Relaxed surfaces of KSn8Ta6Sr4Ti2Ru16 (I4/mmm)

Miller indices refer to the conventional cell with roughly a = 4.4 Å, c = 75.7 Å. A slab's termination, or an adsorbate's site, needn't be the most stable one. Unless it was free, the lattice is the bulk crystal's, which may come from another functional.

A (116) slab (4 K, 64 Ru, 32 Sn, 16 Sr, 24 Ta and 8 Ti atoms), relaxed in r2SCAN+rVV10 with the first 52 atoms held:
148
Lattice="6.2795 0 0 0 39.0479 0 0 0 27.7482" pbc="T T F"
Sr 0 2.397 11.761
Sn 3.14 3.157 11.95
Sn 0 16.164 11.947
Ru 1.57 22.627 11.936
Ru 4.71 22.627 11.936
Sr 3.14 16.974 12.149
Ru 1.57 11.1 12.306
Ru 4.71 11.1 12.306
Ta 0 30.639 12.31
Sn 3.14 30.583 12.296
Ta 3.14 6.136 12.69
Sn 0 6.193 12.704
Ru 1.57 25.676 12.694
Ru 4.71 25.676 12.694
Sr 0 19.801 12.852
Ru 1.57 14.149 13.064
Ru 4.71 14.149 13.064
Sn 3.14 20.612 13.053
Sn 0 33.619 13.051
Sr 3.14 34.379 13.24
Ru 1.57 28.577 13.415
Ru 4.71 28.577 13.415
Ti 0 9.279 13.471
Ta 3.14 9.279 13.472
Ta 3.14 23.588 13.793
Sn 0 23.661 13.811
Ru 1.57 4.391 13.874
Ru 4.71 4.391 13.874
K 0 37.533 14.024
Sn 0 12.357 14.237
Ru 1.57 31.628 14.174
Ru 4.71 31.628 14.174
Ta 3.14 12.43 14.255
Ru 1.57 7.441 14.632
Ru 4.71 7.441 14.632
Ti 0 26.74 14.576
Ta 3.14 26.739 14.576
Sr 3.14 1.639 14.808
Sn 0 2.4 14.997
Sn 3.14 15.406 14.994
Ru 1.57 21.869 14.983
Ru 4.71 21.869 14.983
Sr 0 16.217 15.196
Sn 0 29.825 15.343
Ru 1.57 10.342 15.353
Ru 4.71 10.342 15.353
Ta 3.14 29.882 15.357
Ta 0 5.379 15.737
Ru 1.57 24.919 15.741
Ru 4.71 24.919 15.741
Sn 3.14 5.436 15.751
Sr 3.14 19.044 15.899
K 6.252 0.647 7.346
Ru 1.306 6.166 7.946
Sn 0.018 13.708 8.005
Ru 1.641 32.975 8.281
Ru 4.636 32.975 8.281
Ta 3.146 13.679 8.373
Sr 3.108 3.628 8.538
Ti 0 27.967 8.621
Ta 3.14 28.083 8.675
Ru 1.588 8.986 8.831
Ru 4.724 9.005 8.805
Sn 6.242 4.082 8.852
Sn 3.141 16.812 8.854
Sr 0.001 17.559 8.857
Ru 1.487 23.635 9.008
Ru 4.793 23.635 9.008
Sn 6.279 31.134 9.111
Ta 3.139 31.365 9.232
Ru 1.583 11.905 9.369
Ru 4.725 11.928 9.373
Sn 3.21 6.934 9.558
Ta 6.231 7.014 9.636
Ru 1.573 26.47 9.636
Ru 4.706 26.47 9.636
Sr 3.14 20.809 9.673
Ru 1.582 14.899 9.947
Ru 4.706 14.903 9.945
Sn 0 21.511 9.901
Sn 3.137 34.369 9.991
Sr 6.277 34.998 9.972
Ta 0.005 10.026 10.409
Ti 3.15 10.021 10.386
Ru 1.576 29.287 10.371
Ru 4.703 29.287 10.371
K 3.132 38.333 10.51
Ta 0 24.405 10.738
Ru 1.576 5.175 10.789
Ru 4.711 5.155 10.839
Sn 3.14 24.455 10.807
Ta 0.003 13.138 11.15
Ru 1.535 32.339 11.094
Ru 4.744 32.339 11.094
Sn 3.142 13.094 11.244
Ru 1.577 8.169 11.63
Ta 0 27.475 11.565
Ti 3.14 27.478 11.584
Ru 4.681 8.182 11.663
Sn 0 19.868 16.145
Ru 1.575 13.397 16.15
Ru 4.703 13.395 16.15
Sn 3.141 32.829 16.17
Ru 1.567 27.85 16.428
Ru 4.712 27.85 16.428
Sr 0 33.583 16.377
Ta 0.005 8.541 16.478
Ti 3.141 8.536 16.471
Sn 3.14 22.919 16.807
Ta 0 22.873 16.899
Ru 1.565 3.692 16.97
Ru 4.732 3.687 16.999
Ru 1.565 30.813 17.249
Ru 4.715 30.813 17.249
Sn 3.139 11.545 17.257
Ta 0 11.605 17.305
Ta 0 25.975 17.635
K 3.137 36.828 17.615
Ru 1.553 6.711 17.665
Ru 4.683 6.695 17.674
Ti 3.14 25.984 17.654
Sn 3.123 1.722 18.096
Ru 1.58 21.119 18.117
Ru 4.7 21.119 18.117
Sr 6.268 1.236 18.242
Sn 6.279 14.495 18.165
Ru 1.557 9.521 18.42
Ru 4.713 9.512 18.412
Sr 3.139 15.199 18.394
Ta 0 28.989 18.432
Sn 3.14 29.082 18.508
Ru 1.568 24.096 18.678
Ru 4.711 24.096 18.678
Ta 3.154 4.706 18.774
Sn 0.061 4.793 19.001
Ru 4.805 12.344 19.057
Ru 1.476 12.352 19.058
Sr 0 18.463 19.22
Sn 3.14 19.206 19.201
Ru 1.56 27.056 19.212
Ru 4.72 27.056 19.212
Sn 0 31.838 19.233
Ta 3.138 7.918 19.373
Ti 6.269 7.958 19.418
Sr 3.14 32.395 19.54
Ta 3.14 22.345 19.688
Ru 4.469 3.188 19.855
Sn 0 22.316 20.06

A (116) slab (4 K, 64 Ru, 32 Sn, 16 Sr, 24 Ta and 8 Ti atoms), relaxed in r2SCAN+rVV10 with the first 56 atoms held:
148
Lattice="6.2795 0 0 0 39.0479 0 0 0 27.5984" pbc="T T F"
Sr 0 2.397 11.611
Sn 3.14 3.157 11.8
Sn 0 16.164 11.798
Ru 1.57 22.627 11.787
Ru 4.71 22.627 11.787
Sr 3.14 16.974 11.999
Sn 3.14 30.583 12.146
Ru 1.57 11.1 12.157
Ru 4.71 11.1 12.157
Ta 0 30.639 12.161
Ta 3.14 6.136 12.541
Ru 1.57 25.676 12.545
Ru 4.71 25.676 12.545
Sn 0 6.193 12.555
Sr 0 19.801 12.702
Ru 1.57 14.149 12.915
Ru 4.71 14.149 12.915
Sn 3.14 20.612 12.903
Sn 0 33.619 12.901
Sr 3.14 34.379 13.09
Ti 0 9.279 13.322
Ta 3.14 9.279 13.322
Ru 1.57 28.577 13.266
Ru 4.71 28.577 13.266
Ta 3.14 23.588 13.643
Ru 1.57 4.391 13.724
Ru 4.71 4.391 13.724
Sn 0 23.661 13.661
K 0 37.533 13.874
Ru 1.57 31.628 14.024
Ru 4.71 31.628 14.024
Sn 0 12.357 14.087
Ta 3.14 12.43 14.105
Ti 0 26.74 14.427
Ta 3.14 26.739 14.426
Ru 1.57 7.441 14.483
Ru 4.71 7.441 14.483
Sr 3.14 1.639 14.658
Sn 0 2.4 14.847
Sn 3.14 15.406 14.845
Ru 1.57 21.869 14.834
Ru 4.71 21.869 14.834
Sr 0 16.217 15.046
Ru 1.57 10.342 15.204
Ru 4.71 10.342 15.204
Sn 0 29.825 15.194
Ta 3.14 29.882 15.208
Ta 0 5.379 15.588
Sn 3.14 5.436 15.602
Ru 1.57 24.919 15.592
Ru 4.71 24.919 15.592
Sr 3.14 19.044 15.749
Sn 3.14 32.861 15.948
Ru 1.57 13.392 15.962
Ru 4.71 13.392 15.962
Sn 0 19.855 15.95
K 0 0.794 7.155
Sn 0 13.706 7.848
Ru 1.643 32.973 8.13
Ru 4.637 32.973 8.13
Ta 3.14 13.688 8.221
Sr 3.14 3.592 8.42
Ti 0 27.966 8.472
Ta 3.14 28.083 8.525
Sn 0 4.138 8.681
Ru 1.564 8.944 8.693
Ru 4.716 8.944 8.693
Sn 3.14 16.816 8.702
Sr 0 17.563 8.705
Ru 1.483 23.638 8.856
Ru 4.797 23.638 8.856
Sn 0 31.133 8.962
Ta 3.14 31.363 9.083
Ru 1.57 11.924 9.224
Ru 4.71 11.924 9.224
Sn 3.14 6.909 9.393
Ta 0 7.019 9.485
Sr 3.14 20.814 9.521
Ru 1.573 26.469 9.487
Ru 4.706 26.469 9.487
Ru 1.578 14.905 9.795
Ru 4.702 14.905 9.795
Sn 0 21.511 9.755
Sn 3.14 34.368 9.841
Sr 0 34.991 9.82
Ti 3.14 10.033 10.243
Ru 1.576 29.287 10.222
Ru 4.703 29.287 10.222
Ta 0 10.046 10.253
K 3.14 38.323 10.337
Ta 0 24.405 10.592
Ru 1.561 5.177 10.66
Ru 4.718 5.177 10.66
Sn 3.14 24.454 10.655
Ru 1.535 32.339 10.944
Ru 4.744 32.339 10.944
Ta 0 13.149 11.001
Sn 3.14 13.099 11.094
Ta 0 27.475 11.415
Ti 3.14 27.478 11.434
Ru 1.568 8.161 11.469
Ru 4.711 8.161 11.469
Sr 0 33.595 16.217
Ta 0 8.545 16.334
Ti 3.14 8.542 16.315
Ru 1.568 27.852 16.277
Ru 4.711 27.852 16.277
Ta 0 22.87 16.746
Sn 3.14 22.919 16.654
Ru 1.539 3.679 16.805
Ru 4.74 3.679 16.805
Sn 3.14 11.566 17.095
Ru 1.567 30.83 17.087
Ru 4.713 30.83 17.087
Ta 0 11.613 17.154
K 3.14 36.747 17.43
Ru 1.576 6.734 17.524
Ru 4.703 6.734 17.524
Ta 0 25.975 17.489
Ti 3.14 25.986 17.507
Sr 0 1.073 17.928
Sn 3.14 1.651 17.921
Sn 0 14.508 17.991
Ru 1.578 21.111 17.953
Ru 4.702 21.111 17.953
Sr 3.14 15.201 18.229
Ru 1.573 9.551 18.262
Ru 4.706 9.551 18.262
Ta 0 28.999 18.267
Sn 3.14 29.097 18.352
Ru 1.568 24.092 18.525
Ru 4.711 24.092 18.525
Ta 3.14 4.664 18.663
Sn 0 4.889 18.784
Ru 1.479 12.379 18.893
Ru 4.8 12.379 18.893
Sr 0 18.452 19.04
Sn 3.14 19.201 19.046
Ru 1.56 27.069 19.057
Ru 4.72 27.069 19.057
Sn 0 31.857 19.066
Ta 3.14 7.938 19.224
Ti 0 8.056 19.277
Sr 3.14 32.435 19.346
Ta 3.14 22.329 19.526
Ru 1.647 3.061 19.629
Ru 4.632 3.061 19.629
Sn 0 22.307 19.899
